Relaxed structures: P41212 TeO2(101) on R-3c Ga2O3(10-11)

1 cell of TeO2(101) on 2 of Ga2O3(10-11), with [010] along [1-210]; the film is strained by +4.7% and +4.4% in the plane and −3.6% along its normal. The learned potential PET-MAD placed the film on the substrate, for up to three pairs of terminations. DFT then relaxed up to 6 Å on each side of the interface, with the rest of the substrate held and the rest of the film rigid, and the same atoms of each slab alone.

The interface (36 Ga, 94 O and 20 Te atoms), relaxed in r2SCAN+rVV10:
150
Lattice="4.9855 0 0 0 9.3991 0 0 0 51.2" pbc="T T F"
O 1.039 4.528 6.849
O 3.531 9.228 6.849
Ga 2.547 3.928 7.592
Ga 0.054 8.627 7.592
O 3.785 2.564 7.701
O 1.293 7.264 7.701
Ga 2.792 0.969 8.056
Ga 0.299 5.668 8.056
O 0.962 0.725 8.34
O 3.454 5.424 8.34
O 1.707 3.15 9.155
O 4.2 7.849 9.155
Ga 0.027 2.318 9.254
Ga 2.52 7.018 9.254
O 3.581 0.952 9.819
O 1.088 5.652 9.819
Ga 2.489 4.293 10.403
Ga 4.981 8.993 10.403
O 4.247 3.575 10.595
O 1.755 8.275 10.595
O 0.776 1.322 11.062
O 3.269 6.022 11.062
Ga 2.5 0.604 11.418
Ga 0.008 5.304 11.418
O 1.485 3.942 11.938
O 3.978 8.642 11.938
Ga 0 2.582 12.312
Ga 2.493 7.282 12.312
O 3.249 1.837 12.687
O 0.756 6.537 12.687
O 4.229 4.328 13.126
O 1.736 9.028 13.126
Ga 2.493 3.583 13.502
Ga 0 8.283 13.502
O 0.98 2.238 13.934
O 3.473 6.938 13.934
Ga 2.493 0.894 14.367
Ga 0 5.593 14.367
O 4.229 0.149 14.742
O 1.736 4.848 14.742
O 3.249 2.64 15.181
O 0.756 7.339 15.181
Ga 0 1.895 15.557
Ga 2.493 6.594 15.557
O 1.513 0.55 15.989
O 4.005 5.249 15.989
Ga 2.493 3.905 16.422
Ga 0 8.604 16.422
O 0.756 3.159 16.797
O 3.249 7.859 16.797
O 4.229 0.951 17.236
O 1.736 5.65 17.236
Ga 2.493 0.206 17.612
Ga 0 4.905 17.612
O 3.473 3.561 18.044
O 0.98 8.26 18.044
Ga 0 2.216 18.477
Ga 2.493 6.915 18.477
O 1.736 1.471 18.852
O 4.229 6.17 18.852
O 0.756 3.962 19.291
O 3.249 8.661 19.291
Ga 2.491 3.224 19.663
Ga 0.003 7.921 19.687
O 4.004 1.866 20.076
O 1.508 6.581 20.096
Ga 2.487 0.524 20.506
Ga 4.971 5.221 20.53
O 3.246 4.468 20.9
O 0.78 9.164 20.936
O 1.733 2.238 21.337
O 4.21 6.962 21.361
Ga 0.005 1.489 21.665
Ga 2.477 6.2 21.709
O 3.517 0.172 22.097
O 0.992 4.9 22.129
Ga 2.484 3.481 22.614
Ga 4.962 8.157 22.693
O 4.21 2.733 22.904
O 1.681 7.418 23.025
O 3.304 5.191 23.411
O 0.805 0.465 23.539
Ga 2.597 9.236 23.682
Ga 0.077 4.556 23.787
O 1.442 3.164 24.124
O 3.829 7.858 24.2
Ga 4.943 1.974 24.529
Ga 2.55 6.446 24.601
O 3.377 1.037 24.968
O 0.85 5.715 25.082
O 4.473 3.584 25.667
O 3.077 6.171 26.371
Te 1.936 1.024 26.456
O 2.324 8.601 26.585
Te 0.885 4.403 26.759
Te 4.253 7.502 27.007
O 2.963 1.957 27.66
O 0.407 0.591 27.757
O 0.274 5.892 27.767
O 0.127 3.379 28.455
O 3.827 7.837 28.82
Te 4.525 1.686 29.039
Te 2.154 7.766 30.037
O 1.329 1.432 30.059
O 2.579 5.968 30.386
O 3.17 3.327 30.755
Te 4.24 4.858 30.977
O 3.123 8.813 31.305
O 0.641 7.39 31.495
Te 1.763 1.997 31.797
O 0.667 3.517 32.007
O 0.131 0.825 32.509
O 3.827 5.441 32.73
Te 4.633 8.381 32.754
Te 2.13 5.168 33.935
O 1.338 8.123 33.967
O 2.625 3.329 34.176
O 3.162 0.638 34.694
Te 4.253 2.159 34.901
O 3.123 6.152 35.203
O 0.641 4.729 35.393
Te 1.763 8.736 35.695
O 0.667 0.856 35.906
O 0.131 7.564 36.407
O 3.827 2.78 36.628
Te 4.633 5.72 36.652
Te 2.13 2.507 37.833
O 1.338 5.462 37.865
O 2.625 0.668 38.074
O 3.162 7.376 38.592
Te 4.253 8.897 38.799
O 3.123 3.491 39.101
O 0.641 2.068 39.291
Te 1.763 6.075 39.593
O 0.642 7.586 39.831
O 0.125 4.849 40.264
O 3.827 0.189 40.517
Te 4.638 3.049 40.566
O 2.731 7.431 41.682
Te 2.087 9.179 41.674
O 1.325 2.767 41.855
O 2.239 5.163 42.933
Te 3.901 6.083 42.876
O 3.148 0.54 43.119
O 0.714 8.478 43.086
Te 1.386 3.375 43.662
O 4.722 4.284 43.77
O 0.393 1.631 44.264
Te 4.542 9.302 44.332
O 3.702 7.191 44.363

The strained slab of P41212 TeO2(101) alone (40 O and 20 Te atoms), relaxed in r2SCAN+rVV10:
60
Lattice="4.9855 0 0 0 9.3991 0 0 0 32" pbc="T T F"
O 1.244 3.67 6.942
Te 2.052 1.539 6.982
O 2.863 9.203 7.022
O 2.269 6.54 7.506
Te 3.886 7.491 7.638
O 0.674 0.924 8.206
O 3.243 2.34 8.19
Te 1.432 4.773 8.426
O 4.783 5.719 8.37
O 3.809 8.09 9.436
Te 4.591 1.688 9.634
O 0.234 3.434 9.611
Te 2.145 7.806 10.737
O 1.342 1.293 10.785
O 2.636 6.014 11.015
O 3.145 3.292 11.46
Te 4.27 4.795 11.696
O 3.126 8.781 12.009
O 0.645 7.358 12.199
Te 1.767 1.966 12.501
O 0.671 3.485 12.712
O 0.135 0.794 13.213
O 3.831 5.409 13.434
Te 4.637 8.349 13.458
Te 2.134 5.136 14.639
O 1.342 8.091 14.671
O 2.629 3.297 14.88
O 3.166 0.606 15.398
Te 4.257 2.127 15.605
O 3.126 6.121 15.907
O 0.645 4.697 16.097
Te 1.767 8.704 16.399
O 0.671 0.825 16.61
O 0.135 7.532 17.112
O 3.831 2.749 17.332
Te 4.637 5.689 17.356
Te 2.134 2.475 18.537
O 1.342 5.43 18.569
O 2.629 0.636 18.778
O 3.166 7.344 19.297
Te 4.257 8.866 19.503
O 3.126 3.46 19.805
O 0.645 2.036 19.995
Te 1.767 6.043 20.298
O 0.646 7.554 20.535
O 0.129 4.817 20.968
O 3.831 0.157 21.221
Te 4.641 3.018 21.271
O 2.735 7.399 22.386
Te 2.091 9.147 22.378
O 1.329 2.735 22.559
O 2.243 5.131 23.637
Te 3.905 6.051 23.58
O 3.152 0.509 23.823
O 0.718 8.447 23.79
Te 1.39 3.343 24.366
O 4.726 4.253 24.474
O 0.397 1.599 24.968
Te 4.546 9.27 25.036
O 3.706 7.159 25.067
